Relaxed crystal structures

MgSiN2 (I-42d), relaxed in PBE:
{"group": "I-42d", "cell": {"a": 4.628, "c": 8.079}, "sites": [["Si", "4a", 0, 0, 0], ["Mg", "4b", 0, 0, 0.5], ["N", "8d", 0.1874, 0.25, 0.125]]}

LiAlSi2N4 (Pmn21), relaxed in PBE:
{"group": "Pmn2_1", "cell": {"a": 5.96, "b": 5.39, "c": 4.917}, "sites": [["Si", "4b", 0.2494, 0.3427, 0], ["Al", "2a", 0, 0.831, -0.0041], ["Li", "2a", 0.5, 0.8312, -0.0113], ["N", "4b", 0.2365, 0.6392, 0.856], ["N", "2a", 0, 0.1735, 0.9145], ["N", "2a", 0.5, 0.2003, 0.8822]]}

LiMgSi3N5 (P21), relaxed in PBE:
{"group": "P2_1", "cell": {"a": 5.471, "b": 4.902, "c": 8.077, "beta": 109.54}, "sites": [["Si", "2a", 0.3587, 0.0238, 0.0005], ["Si", "2a", 0.5303, 0, 0.3975], ["Si", "2a", 0.1359, -0.0016, 0.6049], ["Mg", "2a", 0.9453, 1.0008, 0.1952], ["Li", "2a", 0.7318, 1.0042, 0.7989], ["N", "2a", 0.3604, 0.3744, 0.0018], ["N", "2a", 0.8922, 0.4259, 0.1969], ["N", "2a", 0.6883, 0.4233, 0.8016], ["N", "2a", 0.5887, 0.3589, 0.4394], ["N", "2a", 0.1463, 0.3612, 0.5647]]}

LiAlSi2N4 (Pc), relaxed in PBE:
{"group": "Pn", "cell": {"a": 6.191, "b": 5.214, "c": 4.916, "beta": 90.1}, "sites": [["Si", "2a", 0, 0.823, 0], ["Li", "2a", 0.5008, 0.835, -0.0109], ["Al", "2a", 0.2486, 0.3359, -0.0021], ["Si", "2a", 0.751, 0.3288, 0.0011], ["N", "2a", 0.2238, 0.6722, 0.8568], ["N", "2a", 0.7771, 0.6468, 0.8841], ["N", "2a", 0.9865, 0.15, 0.9157], ["N", "2a", 0.513, 0.2074, 0.856]]}

LiAlSi2N4 (P1), relaxed in PBE:
{"group": "P1", "cell": {"a": 6.086, "b": 5.31, "c": 4.899, "alpha": 90.13, "beta": 89.98, "gamma": 90.2}, "sites": [["Al", "1a", 0, 0.833, 0], ["Li", "1a", 0.4976, 0.8376, 0.9886], ["Si", "1a", 0.2471, 0.3474, -0.0082], ["Si", "1a", 0.7495, 0.3454, -0.0012], ["Si", "1a", 0.4956, 0.1776, 0.4908], ["Li", "1a", -0.0004, 0.1693, 0.4853], ["Al", "1a", 0.7468, 0.6671, 0.5008], ["Si", "1a", 0.2489, 0.6742, 0.4991], ["N", "1a", 0.2365, 0.647, 0.855], ["N", "1a", 0.7596, 0.6485, 0.8817], ["N", "1a", 0, 0.1812, 0.9147], ["N", "1a", 0.4962, 0.2104, 0.8557], ["N", "1a", 0.7221, 0.332, 0.3564], ["N", "1a", 0.2768, 0.3615, 0.3558], ["N", "1a", 0.484, 0.857, 0.4126], ["N", "1a", 0.0115, 0.804, 0.3789]]}

LiAlSi2N4 (Cmc21), relaxed in PBE:
{"group": "Cmc2_1", "cell": {"a": 5.941, "b": 10.746, "c": 4.907}, "sites": [["Si", "8b", 0.2496, 0.9208, 0], ["Al", "4a", 0, 0.1659, 0.9965], ["Li", "4a", 0, 0.6658, 0.9908], ["N", "8b", 0.2417, 0.0703, 0.8571], ["N", "4a", 0, 0.8452, 0.8861], ["N", "4a", 0, 0.3393, 0.9089]]}
